Relaxed point defects in N6Mg8Zn (C2/m)

Each is one defect in a periodic cell, named by the atoms that it adds and removes. Nearby atoms may have rearranged, and its site needn't be the most stable one. Unless it was free, the lattice is the bulk crystal's, which may come from another functional.

Mg in place of one N atom (Mg41N29Zn5, charge -1), loosely relaxed in r2SCAN:
75
Lattice="-5.1077 1.6318 -7.9581 1.5395 -6.5274 -7.92 -6.6473 -8.1592 -0.038" pbc="T T T"
Mg -5.803 -7.934 -15.557
Mg -8.96 -13.125 -13.802
Mg -9.093 -9.77 -13.553
Mg -4.563 -3.45 -13.357
Mg -4.541 -6.599 -13.294
Mg -6.976 -11.435 -12.898
Mg -6.975 -8.174 -12.816
N -9.24 -11.499 -12.131
N -2.502 -6.59 -12.055
N -9.148 -8.235 -12.028
N -6.214 -9.858 -11.764
N -6.068 -6.601 -11.801
Mg -1.801 -4.928 -11.022
Mg -8.376 -9.872 -10.934
Mg -8.771 -6.526 -10.891
Mg -4.223 -3.346 -10.667
Mg -10.735 -8.331 -10.616
Mg -4.164 -6.547 -10.639
Mg -4.185 -9.754 -10.538
Mg -6.383 -8.058 -10.186
Mg -6.389 -5.054 -10.247
Mg -6.369 -11.438 -10.129
N -4.448 -8.129 -9.382
N -4.548 -4.924 -9.409
N -4.429 -11.331 -9.265
N -4.265 -1.764 -9.336
N -1.103 -4.687 -9.161
N -7.58 -6.478 -9.128
N -7.342 -9.761 -9.006
N -0.756 -7.921 -9.016
N -7.416 -3.119 -9.002
Mg -9.515 -6.481 -8.268
Mg -2.817 -8.124 -8.197
Mg -2.975 -4.655 -8.235
Mg -2.699 -11.247 -8.089
Mg 1.134 -6.783 -8.134
Mg -2.583 -1.734 -8.109
Zn -5.297 -9.623 -8.038
Zn -5.401 -3.355 -8.008
Zn -4.942 -6.461 -7.883
Mg -7.459 -4.9 -7.752
Zn -4.92 -12.66 -7.73
Mg -7.351 -11.51 -7.683
Mg -7.402 -8.047 -7.75
Mg -1.147 -6.239 -7.731
Zn -4.635 -0.614 -7.546
N -9.274 -8.193 -6.907
N -3.006 -6.451 -6.94
N -9.353 -4.802 -6.873
N -2.655 -9.647 -6.778
N -2.643 -3.281 -6.7
N -5.781 -8.141 -6.525
N -5.832 -4.928 -6.522
N -5.759 -1.858 -6.42
N -5.941 -11.353 -6.271
Mg -3.85 -8.104 -5.782
Mg -3.865 -4.9 -5.7
Mg -3.882 -1.961 -5.536
Mg -6.088 -6.541 -5.322
Mg -6.028 -9.664 -5.231
Mg -6.152 -3.397 -5.222
Mg -8.518 -8.235 -5.039
Mg -1.739 -6.577 -4.963
Mg -1.426 -3.309 -5.007
N -4.016 -6.469 -4.113
N -7.713 -6.541 -3.971
N -4.169 -3.295 -3.962
N -1.047 -4.922 -3.772
N -1.031 -1.651 -3.842
Mg -3.15 -4.844 -3.046
Mg -3.244 -1.636 -2.983
Mg -5.612 -6.334 -2.679
Mg -7.708 -8.122 -2.597
Mg -1.161 -3.246 -2.139
N -5.711 -8.153 -1.902

Mg in place of one N atom (Mg41N29Zn5, charge -3), relaxed in r2SCAN:
75
Lattice="-5.1077 1.6318 -7.9581 1.5395 -6.5274 -7.92 -6.6473 -8.1592 -0.038" pbc="T T T"
Mg -9.087 -9.894 -13.646
Mg -8.876 -13.076 -13.478
Mg -4.706 -6.327 -13.488
Mg -6.77 -8.222 -12.96
Mg -6.846 -11.459 -12.788
N -9.239 -8.189 -12.067
N -9.105 -11.379 -12.043
N -2.34 -6.537 -11.916
N -6.133 -9.819 -11.76
N -6.231 -6.569 -11.796
Mg -8.405 -9.741 -11.028
Mg -8.54 -6.524 -10.887
Mg -4.2 -6.632 -10.783
Mg -4.262 -3.149 -10.79
Mg -2.218 -4.834 -10.743
Mg -4.2 -9.801 -10.579
Mg -10.839 -8.118 -10.501
Mg -6.427 -11.409 -10.207
Mg -6.361 -8.149 -10.152
Mg -6.268 -4.961 -10.172
N -4.215 -4.876 -9.726
N -10.142 -6.462 -9.602
N -4.415 -8.167 -9.43
N -4.55 -11.353 -9.321
N -4.558 -1.711 -9.349
N -7.589 -3.411 -9.153
N -7.633 -9.71 -9.147
N -1.01 -8.376 -9.069
N -1.02 -4.776 -9.093
N -7.072 -6.558 -8.88
Mg -2.828 -8.145 -8.202
Mg -2.927 -4.962 -8.181
Mg -2.917 -1.386 -8.184
Zn -5.171 -6.662 -7.983
Mg -8.92 -6.587 -8.021
Mg -11.355 -6.475 -7.986
Zn -5.67 -0.437 -8.028
Zn -5.581 -12.49 -7.908
Zn -4.834 -9.734 -7.855
Zn -4.897 -3.267 -7.88
Mg -7.727 -11.279 -7.831
Mg -7.69 -1.869 -7.798
Mg -0.822 -6.503 -7.689
Mg -7.231 -4.81 -7.675
Mg -7.243 -8.374 -7.62
N -2.921 -9.916 -6.881
N -2.817 -6.551 -6.889
N -2.936 -3.187 -6.894
N -9.108 -8.21 -6.714
N -9.085 -4.965 -6.734
N -5.613 -4.847 -6.569
N -5.643 -8.18 -6.487
N -6.16 -1.707 -6.4
N -6.279 -11.292 -6.338
Mg -3.791 -8.189 -5.685
Mg -3.8 -4.811 -5.697
Mg -3.981 -1.482 -5.691
Mg 0.454 -5.089 -5.494
Mg -5.908 -6.497 -5.33
Mg -6.039 -3.335 -5.25
Mg -5.98 -9.684 -5.167
Mg -1.518 -3.145 -5.083
Mg -1.834 -6.519 -4.942
Mg -8.371 -8.137 -4.838
N -4.006 -6.477 -4.163
N -4.196 -3.26 -4.082
N -7.444 -6.52 -3.853
N -1.128 -4.813 -3.866
N -0.966 -1.577 -3.722
Mg -3.244 -4.881 -3.099
Mg -3.319 -1.708 -3.026
Mg -5.645 -6.478 -2.669
Mg -1.31 -3.297 -2.268
Mg -1.369 0.161 -2.215
Mg -4.434 -5.248 -0.279

Mg in place of one N atom (Mg41N29Zn5, charge +2, atomic moments summing to 0.5 μB), relaxed in r2SCAN:
75
Lattice="-5.1077 1.6318 -7.9581 1.5395 -6.5274 -7.92 -6.6473 -8.1592 -0.038" pbc="T T T"
N -4.13 -4.873 -14.612
Mg -8.949 -13.105 -13.693
Mg -8.999 -9.919 -13.625
Mg -4.753 -6.449 -13.541
Mg -6.975 -11.48 -12.814
Mg -6.896 -8.214 -12.836
N -9.146 -11.405 -12.077
N -2.448 -6.513 -12.117
N -6.14 -6.489 -11.959
N -8.956 -8.236 -11.876
N -6.149 -9.852 -11.768
Mg -4.206 -6.512 -11.064
Mg -8.154 -6.53 -10.968
Mg -8.271 -9.883 -10.911
Mg -1.976 -4.911 -10.862
Mg -2.04 -8.078 -10.782
Mg -4.12 -9.925 -10.671
Mg -10.664 -8.125 -10.698
Mg -4.139 -3.096 -10.71
Mg -6.2 -4.706 -10.272
Mg -6.221 -8.361 -10.189
Mg -6.307 -11.633 -10.131
N -4.211 -8.13 -9.754
N -4.23 -4.882 -9.77
N -4.337 -11.49 -9.354
N -4.358 -1.553 -9.352
N -7.201 -6.533 -9.068
N -7.288 -9.833 -8.968
N -0.895 -8.122 -9.029
N -0.933 -4.893 -9.035
N -7.323 -3.236 -9.02
Zn -5.062 -6.501 -8.797
Mg -2.92 -8.23 -8.194
Mg -9.264 -6.539 -8.206
Mg -2.921 -4.785 -8.242
Mg -2.693 -11.464 -8.117
Zn -5.266 -2.902 -8.069
Mg -2.685 -1.598 -8.115
Zn -4.917 0.139 -8.05
Zn -5.237 -10.129 -8.007
Zn -4.89 -13.144 -7.928
Mg -0.747 -6.488 -7.776
Mg -7.446 -11.543 -7.68
Mg -7.243 -8.146 -7.661
Mg -7.242 -4.919 -7.688
Mg -7.472 -1.54 -7.736
N -9.272 -8.143 -6.87
N -9.3 -4.93 -6.865
N -2.737 -9.827 -6.796
N -2.731 -3.23 -6.78
N -5.78 -11.465 -6.507
Mg -4.434 -6.532 -6.519
N -5.849 -1.655 -6.519
N -5.726 -8.174 -6.313
N -5.791 -4.945 -6.274
Mg -3.95 -1.5 -5.698
Mg -3.993 -4.329 -5.589
Mg -3.96 -8.721 -5.525
Mg -6.265 -9.868 -5.372
Mg 0.524 -4.969 -5.338
Mg -6.28 -3.233 -5.341
Mg -6.306 -6.581 -5.131
Mg -8.551 -8.192 -4.863
Mg -1.928 -6.475 -4.937
Mg -1.832 -3.191 -4.825
N -3.956 -6.533 -4.168
N -3.964 -3.213 -3.969
N -1.032 -4.857 -3.87
N -7.754 -6.564 -3.787
N -0.932 -1.612 -3.806
Mg -3.172 -4.857 -2.991
Mg -5.513 -6.56 -2.656
Mg -1.181 0.014 -2.257
Mg -1.216 -3.033 -2.211
N -5.814 -8.159 -1.484

Mg in place of one N atom (Mg41N29Zn5, charge +4, atomic moments summing to 0.4 μB), relaxed in r2SCAN:
75
Lattice="-5.1077 1.6318 -7.9581 1.5395 -6.5274 -7.92 -6.6473 -8.1592 -0.038" pbc="T T T"
N -4.235 -4.885 -14.514
Mg -8.986 -13.075 -13.68
Mg -8.981 -9.879 -13.614
Mg -4.585 -6.502 -13.343
Mg -4.517 -3.286 -13.266
Mg -6.817 -8.198 -12.874
Mg -6.975 -11.44 -12.823
N -9.149 -11.443 -12.06
N -2.485 -6.514 -12.08
N -9.073 -8.232 -11.909
N -6.126 -6.512 -11.864
N -6.111 -9.832 -11.799
Mg -8.244 -6.527 -10.987
Mg -1.754 -4.924 -10.955
Mg -8.395 -9.881 -10.899
Mg -4.123 -6.529 -10.807
Mg -4.122 -3.219 -10.668
Mg -4.163 -9.78 -10.646
Mg -10.692 -8.158 -10.607
Mg -6.307 -4.642 -10.259
Mg -6.269 -11.509 -10.161
Mg -6.355 -8.354 -10.237
N -4.415 -4.903 -9.491
N -4.299 -11.416 -9.412
N -4.457 -8.113 -9.431
N -4.346 -1.641 -9.354
N -0.873 -8.155 -9.064
N -7.419 -6.526 -9.058
N -0.875 -4.902 -9.063
N -7.358 -9.834 -9.01
N -7.399 -3.23 -9.049
Zn -5.477 -6.47 -8.781
Mg -2.812 -8.37 -8.328
Mg -2.813 -4.696 -8.321
Mg -9.35 -6.529 -8.19
Mg -2.738 -11.416 -8.11
Mg -2.71 -1.655 -8.111
Zn -5.23 -9.918 -8.015
Zn -5.205 -3.117 -8.035
Zn -4.937 -13.096 -7.913
Mg -0.652 -6.529 -7.859
Zn -4.927 0.011 -7.941
Mg -7.365 -11.512 -7.706
Mg -7.345 -8.177 -7.676
Mg -7.363 -4.873 -7.692
Mg -7.386 -1.569 -7.729
N -9.352 -8.173 -6.874
N -2.667 -9.754 -6.784
N -9.347 -4.897 -6.846
N -2.648 -3.325 -6.771
Mg -4.378 -6.57 -6.693
N -5.735 -11.418 -6.525
N -5.68 -4.94 -6.482
N -5.777 -1.649 -6.536
N -5.709 -8.151 -6.405
Mg -3.906 -1.554 -5.683
Mg -3.921 -4.423 -5.559
Mg -3.931 -8.685 -5.54
Mg -6.179 -9.837 -5.303
Mg -6.157 -3.252 -5.338
Mg -6.223 -6.52 -5.206
Mg -8.501 -8.157 -4.945
Mg -1.82 -6.49 -4.857
Mg -1.722 -3.239 -4.89
N -3.925 -6.502 -4.317
N -4.074 -3.178 -4.019
N -0.974 -4.866 -3.868
N -7.704 -6.538 -3.836
N -1.022 -1.613 -3.824
Mg -3.26 -1.575 -3.035
Mg -3.341 -4.809 -2.947
Mg -5.605 -6.543 -2.665
Mg -1.133 0.005 -2.293
Mg -1.176 -3.175 -2.211
N -5.883 -8.148 -1.449

Mg in place of one N atom (Mg41N29Zn5, charge -2, atomic moments summing to 0.4 μB), relaxed in r2SCAN:
75
Lattice="-5.1077 1.6318 -7.9581 1.5395 -6.5274 -7.92 -6.6473 -8.1592 -0.038" pbc="T T T"
Mg -9.098 -9.859 -13.652
Mg -8.855 -13.089 -13.516
Mg -4.677 -6.39 -13.403
Mg -6.823 -8.226 -12.944
Mg -6.846 -11.464 -12.821
N -9.196 -11.401 -12.08
N -9.226 -8.206 -12.086
N -2.447 -6.537 -11.976
N -6.155 -9.832 -11.776
N -6.222 -6.585 -11.79
Mg -8.423 -9.776 -11.038
Mg -8.546 -6.529 -10.906
Mg -2.227 -4.85 -10.758
Mg -4.23 -6.632 -10.74
Mg -4.283 -3.161 -10.74
Mg -4.201 -9.8 -10.579
Mg -10.823 -8.137 -10.522
Mg -6.418 -11.427 -10.215
Mg -6.378 -8.167 -10.15
Mg -6.282 -4.95 -10.16
N -4.223 -4.887 -9.68
N -10.158 -6.468 -9.64
N -4.415 -8.171 -9.411
N -4.549 -11.348 -9.32
N -4.561 -1.702 -9.344
N -7.646 -9.719 -9.155
N -0.974 -8.308 -9.068
N -0.995 -4.799 -9.094
N -7.594 -3.386 -9.141
N -7.081 -6.554 -8.897
Mg -2.802 -8.106 -8.197
Mg -2.896 -4.978 -8.164
Mg -2.918 -1.4 -8.188
Mg -8.915 -6.604 -8.066
Zn -5.2 -6.644 -7.99
Mg -11.325 -6.432 -8.031
Zn -5.609 -0.428 -7.999
Zn -5.57 -12.459 -7.881
Zn -4.804 -9.695 -7.876
Zn -4.895 -3.285 -7.875
Mg -7.723 -11.283 -7.834
Mg -7.664 -1.834 -7.796
Mg -0.764 -6.504 -7.653
Mg -7.251 -4.806 -7.678
Mg -7.25 -8.384 -7.625
N -2.902 -9.898 -6.885
N -2.931 -3.201 -6.89
N -2.749 -6.546 -6.848
N -9.138 -4.997 -6.761
N -9.134 -8.2 -6.727
N -5.628 -4.86 -6.564
N -5.64 -8.171 -6.499
N -6.112 -1.711 -6.418
N -6.285 -11.294 -6.328
Mg -3.788 -8.161 -5.69
Mg -3.802 -4.831 -5.689
Mg -3.967 -1.55 -5.693
Mg 0.489 -5.053 -5.415
Mg -5.916 -6.502 -5.327
Mg -6.045 -3.336 -5.252
Mg -5.982 -9.672 -5.179
Mg -1.519 -3.157 -5.08
Mg -8.371 -8.139 -4.857
Mg -1.806 -6.521 -4.917
N -4.008 -6.473 -4.16
N -4.194 -3.254 -4.077
N -7.47 -6.52 -3.865
N -1.121 -4.817 -3.846
N -0.984 -1.572 -3.735
Mg -3.24 -4.874 -3.096
Mg -3.339 -1.682 -3.032
Mg -5.644 -6.467 -2.678
Mg -1.314 -3.273 -2.265
Mg -1.356 0.129 -2.222
Mg -4.426 -5.21 -0.275

Zn in place of one N atom (Mg40N29Zn6, charge +1), loosely relaxed in r2SCAN:
75
Lattice="-5.1077 1.6318 -7.9581 1.5395 -6.5274 -7.92 -6.6473 -8.1592 -0.038" pbc="T T T"
N -4.098 -4.905 -14.563
Mg -8.868 -13.064 -13.673
Mg -8.933 -9.964 -13.643
Mg -4.504 -6.45 -13.259
Mg -4.479 -3.346 -13.262
Mg -7.023 -8.063 -12.838
N -9.241 -11.438 -12.051
N -9.174 -8.214 -12.005
N -2.609 -6.505 -12.034
N -6.215 -9.706 -11.786
N -6.067 -6.534 -11.767
Mg -1.686 -4.913 -11.057
Mg -8.332 -9.859 -11.005
Mg -8.531 -6.504 -10.948
Mg -4.177 -6.512 -10.662
Mg -4.201 -9.769 -10.637
Mg -10.761 -8.195 -10.61
Mg -4.186 -3.241 -10.636
Mg -6.323 -11.485 -10.186
Mg -6.363 -8.112 -10.221
Mg -6.352 -4.885 -10.113
N -4.334 -11.428 -9.482
N -4.506 -8.186 -9.399
N -4.475 -4.863 -9.395
N -4.415 -1.631 -9.336
N -0.898 -8.142 -9.063
N -7.461 -6.516 -9.089
N -0.863 -4.916 -9.098
N -7.463 -3.224 -9.058
N -7.424 -9.864 -9.042
Mg -2.836 -8.346 -8.336
Mg -2.806 -4.724 -8.349
Mg -2.798 -11.401 -8.152
Mg -9.408 -6.529 -8.226
Zn -5.349 -9.897 -8.078
Zn -4.908 -6.52 -8.142
Mg -2.756 -1.679 -8.146
Zn -5.287 -3.144 -8.032
Zn -4.937 -13.109 -7.934
Zn -4.943 -0.03 -7.859
Mg -7.426 -8.172 -7.774
Mg -7.401 -11.533 -7.698
Mg -0.688 -6.539 -7.729
Mg -7.449 -4.883 -7.747
Mg -7.427 -1.552 -7.705
N -9.388 -8.176 -6.897
N -9.389 -4.898 -6.886
N -2.749 -9.752 -6.806
N -2.733 -3.336 -6.796
N -5.702 -11.517 -6.6
N -5.751 -1.543 -6.57
Zn -3.11 -6.533 -6.543
N -6.152 -4.68 -6.259
N -6.164 -8.385 -6.25
Mg -4.21 -8.642 -5.733
Mg -4.202 -4.451 -5.694
Mg -3.854 -1.47 -5.686
Mg -5.907 -6.532 -5.495
Mg -6.223 -2.962 -5.256
Mg -6.212 -10.109 -5.236
Mg -8.064 -8.198 -5.121
Mg -8.078 -4.871 -5.108
Mg -1.917 -3.345 -4.862
Mg -1.685 -6.506 -4.689
N -3.964 -6.491 -4.304
N -4.098 -3.188 -4.061
N -7.637 -6.531 -3.914
N -0.954 -4.856 -3.796
N -1.103 -1.712 -3.809
Mg -3.245 -1.556 -3.075
Mg -3.393 -4.851 -2.968
Mg -5.757 -6.501 -2.832
Mg -1.237 -3.225 -2.203
Mg -1.173 -0.004 -2.247
N -5.823 -8.112 -1.6

Zn in place of one N atom (Mg40N29Zn6, charge +3), relaxed in r2SCAN:
75
Lattice="-5.1077 1.6318 -7.9581 1.5395 -6.5274 -7.92 -6.6473 -8.1592 -0.038" pbc="T T T"
Mg -8.899 -9.702 -13.653
Mg -8.768 -13.148 -13.55
Mg -4.406 -3.223 -13.227
Mg -4.495 -6.542 -13.099
Mg -6.886 -11.382 -12.891
Mg -6.845 -8.118 -12.885
N -9.133 -11.458 -12.085
N -9.241 -8.196 -12.006
N -2.635 -6.516 -11.986
N -6.138 -9.77 -11.807
N -6.174 -6.488 -11.819
Mg -8.38 -9.815 -10.962
Mg -8.414 -6.541 -11.033
Mg -1.725 -4.924 -10.936
Mg -4.225 -9.698 -10.614
Mg -10.81 -8.217 -10.576
Mg -4.129 -3.328 -10.648
Mg -4.163 -6.525 -10.515
Mg -6.358 -4.878 -10.266
Mg -6.261 -11.433 -10.192
Mg -6.395 -8.088 -10.176
N -4.131 -11.463 -9.591
N -4.477 -4.889 -9.369
N -4.339 -1.736 -9.378
N -4.558 -8.151 -9.288
N -0.974 -8.139 -9.066
N -7.591 -6.517 -9.142
N -7.377 -3.22 -9.058
N -7.364 -9.815 -9.026
N -0.871 -4.897 -9.04
Mg -2.919 -8.281 -8.156
Mg -9.476 -6.499 -8.248
Mg -2.879 -4.737 -8.166
Mg -2.648 -1.773 -8.155
Mg -2.621 -11.277 -8.141
Zn -5.34 -3.389 -8.112
Zn -4.743 -12.406 -7.978
Zn -5.433 -9.547 -7.927
Mg -1.18 -6.527 -7.859
Zn -4.962 -6.418 -7.911
Mg -7.497 -8.068 -7.771
Mg -7.449 -4.945 -7.788
Zn -4.768 -0.565 -7.846
Mg -7.367 -11.517 -7.685
Mg -7.38 -1.489 -7.708
Zn 1.213 -6.47 -7.51
N -9.46 -8.192 -6.898
N -2.954 -6.515 -6.88
N -9.43 -4.864 -6.909
N -2.678 -9.765 -6.753
N -2.638 -3.272 -6.739
N -5.688 -11.401 -6.564
N -5.834 -4.866 -6.555
N -5.797 -1.571 -6.463
N -6.037 -8.219 -6.356
Mg -3.989 -8.182 -5.708
Mg -3.915 -4.831 -5.72
Mg -3.841 -1.693 -5.661
Mg -6.059 -6.468 -5.315
Mg -6.068 -3.25 -5.316
Mg -6.025 -9.903 -5.198
Mg -8.145 -8.249 -5.065
Mg -1.922 -6.494 -4.926
Mg -1.803 -3.339 -4.86
N -4.11 -6.561 -4.117
N -4.118 -3.258 -4.093
N -7.704 -6.542 -3.911
N -0.88 -4.945 -3.926
N -1.027 -1.703 -3.787
Mg -3.318 -1.64 -3.051
Mg -3.639 -4.919 -2.89
Mg -5.76 -6.669 -2.743
Mg -1.227 -3.339 -2.246
Mg -1.306 -0.095 -2.208
N -6.087 -8.215 -1.361

Zn in place of one N atom (Mg40N29Zn6, charge -1), loosely relaxed in r2SCAN:
75
Lattice="-5.1077 1.6318 -7.9581 1.5395 -6.5274 -7.92 -6.6473 -8.1592 -0.038" pbc="T T T"
Mg -5.84 -7.985 -15.562
Zn -4.281 -4.975 -14.957
Mg -8.834 -13.123 -13.681
Mg -8.968 -9.769 -13.674
Mg -4.442 -6.71 -13.15
Mg -6.789 -11.422 -12.963
Mg -6.971 -8.155 -12.808
N -9.281 -11.477 -12.117
N -9.098 -8.252 -12.098
N -2.519 -6.568 -12.011
N -6.153 -9.832 -11.793
N -6.036 -6.582 -11.813
Mg -8.358 -9.878 -10.991
Mg -1.71 -4.912 -11.047
Mg -8.771 -6.531 -10.89
Mg -10.7 -8.357 -10.709
Mg -4.169 -9.78 -10.566
Mg -4.143 -6.521 -10.553
Mg -4.21 -3.348 -10.597
Mg -6.41 -5.064 -10.284
Mg -6.382 -8.065 -10.175
Mg -6.368 -11.424 -10.148
N -4.452 -8.167 -9.379
N -4.418 -11.4 -9.343
N -4.605 -4.909 -9.349
N -4.327 -1.706 -9.34
N -1.18 -4.589 -9.186
N -7.56 -6.508 -9.133
N -7.373 -9.747 -9.034
N -0.839 -8.038 -9.041
N -7.434 -3.166 -9.031
Mg -9.629 -6.51 -8.271
Mg -2.85 -8.204 -8.174
Mg -3.01 -4.617 -8.208
Mg -2.726 -11.315 -8.139
Mg -1.194 -6.255 -8.055
Mg -2.641 -1.697 -8.139
Zn -5.338 -9.683 -8.022
Zn -5.446 -3.348 -8.015
Zn -5.037 -12.768 -7.924
Zn -4.968 -6.506 -7.876
Mg -7.483 -4.957 -7.791
Zn -4.765 -0.39 -7.757
Mg -7.405 -11.481 -7.664
Mg -7.442 -8.048 -7.743
N -2.961 -6.461 -6.982
N -9.373 -4.856 -6.87
N -2.652 -9.713 -6.783
N -9.301 -8.221 -6.832
N -2.66 -3.256 -6.713
N -5.773 -11.315 -6.49
N -5.8 -8.14 -6.519
N -5.903 -4.914 -6.478
N -5.719 -1.796 -6.511
Mg -3.852 -8.108 -5.745
Mg -3.892 -4.929 -5.71
Mg -3.82 -1.792 -5.681
Mg -6.009 -9.738 -5.293
Mg -6.059 -6.557 -5.31
Mg -6.071 -3.314 -5.254
Mg 0.588 -4.808 -5.249
Mg -1.608 -6.562 -5.099
Mg -8.386 -8.234 -4.937
Mg -1.725 -3.291 -4.889
N -4.04 -6.465 -4.168
N -4.085 -3.261 -4.025
N -7.691 -6.54 -3.912
N -1.032 -4.912 -3.817
N -0.973 -1.695 -3.816
Mg -3.193 -4.894 -3.054
Mg -3.263 -1.613 -3.001
Mg -5.649 -6.391 -2.753
Mg -7.561 -8.269 -2.211
Mg -1.192 -3.249 -2.158
N -5.535 -8.193 -2.019

Zn in place of one N atom (Mg40N29Zn6, charge -3), relaxed in r2SCAN:
75
Lattice="-5.1077 1.6318 -7.9581 1.5395 -6.5274 -7.92 -6.6473 -8.1592 -0.038" pbc="T T T"
Mg -5.874 -7.996 -15.575
Zn -4.283 -4.915 -14.879
Mg -8.955 -9.69 -13.686
Mg -8.882 -13.102 -13.643
Mg -4.422 -6.658 -13.19
Mg -4.386 -3.201 -13.173
Mg -6.895 -11.387 -12.896
Mg -6.927 -8.125 -12.822
N -9.075 -8.216 -12.079
N -9.137 -11.398 -12.014
N -2.486 -6.575 -12
N -6.15 -9.804 -11.782
N -6.029 -6.551 -11.817
Mg -8.305 -9.816 -10.964
Mg -1.724 -4.934 -11.004
Mg -8.755 -6.494 -10.887
Mg -10.704 -8.333 -10.697
Mg -4.225 -9.763 -10.583
Mg -4.143 -6.527 -10.582
Mg -4.156 -3.308 -10.575
Mg -6.391 -5.005 -10.275
Mg -6.401 -8.014 -10.18
Mg -6.387 -11.469 -10.14
N -4.535 -8.158 -9.388
N -4.547 -4.9 -9.39
N -4.431 -11.38 -9.33
N -4.359 -1.689 -9.334
N -1.085 -8.292 -9.176
N -1.12 -4.727 -9.164
N -7.547 -6.522 -9.13
N -7.418 -3.25 -9.059
N -7.397 -9.775 -9.01
Mg -2.71 -11.348 -8.156
Mg -2.934 -8.301 -8.225
Mg -9.676 -6.525 -8.22
Mg -2.949 -4.728 -8.209
Mg -1.163 -6.506 -8.083
Mg -2.68 -1.684 -8.111
Zn -5.4 -9.698 -8.02
Zn -5.419 -3.35 -8.021
Zn -5.003 -12.762 -7.859
Zn -4.972 -6.509 -7.883
Zn -4.991 -0.33 -7.853
Mg -7.465 -4.977 -7.776
Mg -7.399 -11.57 -7.672
Mg -7.449 -8.045 -7.717
N -2.976 -6.515 -7.011
N -2.677 -9.752 -6.772
N -9.275 -8.223 -6.79
N -9.31 -4.827 -6.848
N -2.651 -3.291 -6.734
N -5.788 -8.111 -6.518
N -5.84 -4.917 -6.532
N -5.755 -1.811 -6.507
N -5.822 -11.266 -6.423
Mg -3.826 -8.057 -5.743
Mg -3.87 -4.909 -5.723
Mg -3.837 -1.786 -5.723
Mg -5.988 -9.663 -5.263
Mg -6.075 -6.515 -5.326
Mg -6.071 -3.34 -5.266
Mg -1.5 -6.53 -5.161
Mg -1.568 -3.259 -4.969
Mg -8.403 -8.21 -4.88
N -4.052 -6.439 -4.176
N -4.171 -3.288 -4.084
N -7.671 -6.493 -3.908
N -1.014 -4.877 -3.827
N -0.932 -1.663 -3.808
Mg -3.19 -4.868 -3.097
Mg -3.319 -1.673 -3.081
Mg -5.663 -6.363 -2.767
Mg -1.238 -3.241 -2.18
N -5.491 -8.153 -2.033
Mg -0.893 -0.087 -2.022

Zn in place of one N atom (Mg40N29Zn6, charge +2, atomic moments summing to 0.5 μB), relaxed in r2SCAN:
75
Lattice="-5.1077 1.6318 -7.9581 1.5395 -6.5274 -7.92 -6.6473 -8.1592 -0.038" pbc="T T T"
Zn -3.953 -4.801 -15.344
Mg -8.77 -13.107 -13.56
Mg -8.882 -9.707 -13.636
Mg -4.526 -6.522 -13.171
Mg -4.402 -3.224 -13.245
Mg -6.837 -11.377 -12.887
Mg -6.874 -8.116 -12.865
N -9.122 -11.453 -12.072
N -9.212 -8.199 -12.003
N -2.666 -6.515 -12.007
N -6.123 -9.761 -11.803
N -6.179 -6.496 -11.807
Mg -8.401 -6.532 -11.035
Mg -8.379 -9.835 -10.946
Mg -1.732 -4.943 -10.944
Mg -4.131 -3.329 -10.656
Mg -4.249 -9.729 -10.611
Mg -10.799 -8.235 -10.596
Mg -4.21 -6.53 -10.554
Mg -6.367 -4.854 -10.274
Mg -6.267 -11.485 -10.164
Mg -6.407 -8.1 -10.176
N -4.131 -11.495 -9.557
N -4.489 -4.89 -9.381
N -4.319 -1.741 -9.39
N -4.581 -8.165 -9.304
N -1.05 -8.171 -9.124
N -7.61 -6.511 -9.139
N -7.367 -3.213 -9.069
N -7.364 -9.826 -9.02
N -0.895 -4.92 -9.043
Mg -2.951 -8.294 -8.183
Mg -9.5 -6.472 -8.212
Mg -2.882 -4.747 -8.184
Mg -2.592 -11.262 -8.128
Zn -5.334 -3.341 -8.106
Mg -2.643 -1.776 -8.144
Zn -4.674 -12.457 -7.894
Zn -5.449 -9.565 -7.922
Mg -1.202 -6.577 -7.85
Zn -4.947 -6.4 -7.909
Zn -4.745 -0.47 -7.913
Mg -7.496 -8.053 -7.768
Mg -7.425 -4.935 -7.788
Mg -7.359 -11.547 -7.678
Mg -7.373 -1.443 -7.712
N -9.426 -8.189 -6.886
N -3.011 -6.518 -6.904
N -9.33 -4.81 -6.878
N -2.671 -9.74 -6.748
N -2.631 -3.285 -6.744
N -5.676 -11.365 -6.56
N -5.832 -4.859 -6.539
N -5.745 -1.576 -6.53
N -6.046 -8.206 -6.342
Mg -3.987 -8.163 -5.721
Mg -3.91 -4.825 -5.727
Mg -3.832 -1.649 -5.689
Mg -6.036 -6.457 -5.289
Mg -6.05 -3.221 -5.327
Mg -6.015 -9.894 -5.202
Mg -8.117 -8.236 -5.069
Mg -1.866 -6.502 -4.977
Mg -1.802 -3.334 -4.866
N -4.129 -6.571 -4.104
N -4.134 -3.269 -4.106
N -7.689 -6.545 -3.889
N -0.88 -4.939 -3.931
N -1.012 -1.706 -3.803
Mg -3.373 -1.643 -3.076
Mg -3.655 -4.929 -2.891
Mg -5.772 -6.716 -2.697
Mg -1.243 -3.33 -2.256
Mg -1.326 -0.147 -2.175
N -6.117 -8.309 -1.326
